Relaxed surfaces of AlInO3 (C2/m)

Miller indices refer to the conventional cell with roughly a = 12.4 Å, b = 3.2 Å, c = 5.9 Å, beta = 102.0°. A slab's termination, or an adsorbate's site, needn't be the most stable one. Unless it was free, the lattice is the bulk crystal's, which may come from another functional.

A (100) slab (4 Al, 4 In and 12 O atoms), relaxed in PBEsol:
20
Lattice="3.1699 0 0 0 5.9192 0 0 0 24.9133" pbc="T T F"
O 0 0.575 7.228
O 0 3.367 7.266
In 1.585 1.967 7.508
Al 0 4.94 8.105
O 1.585 4.961 8.989
O 1.585 1.935 9.65
Al 0 1.999 10.501
In 1.585 4.92 11.182
O 0 3.556 11.302
O 0 0.488 11.457
O 1.585 5.095 13.457
O 1.585 2.027 13.612
In 0 0.663 13.731
Al 1.585 3.584 14.412
O 0 3.648 15.263
O 0 0.622 15.924
Al 1.585 0.643 16.808
In 0 3.616 17.405
O 1.585 2.216 17.648
O 1.585 5.008 17.685
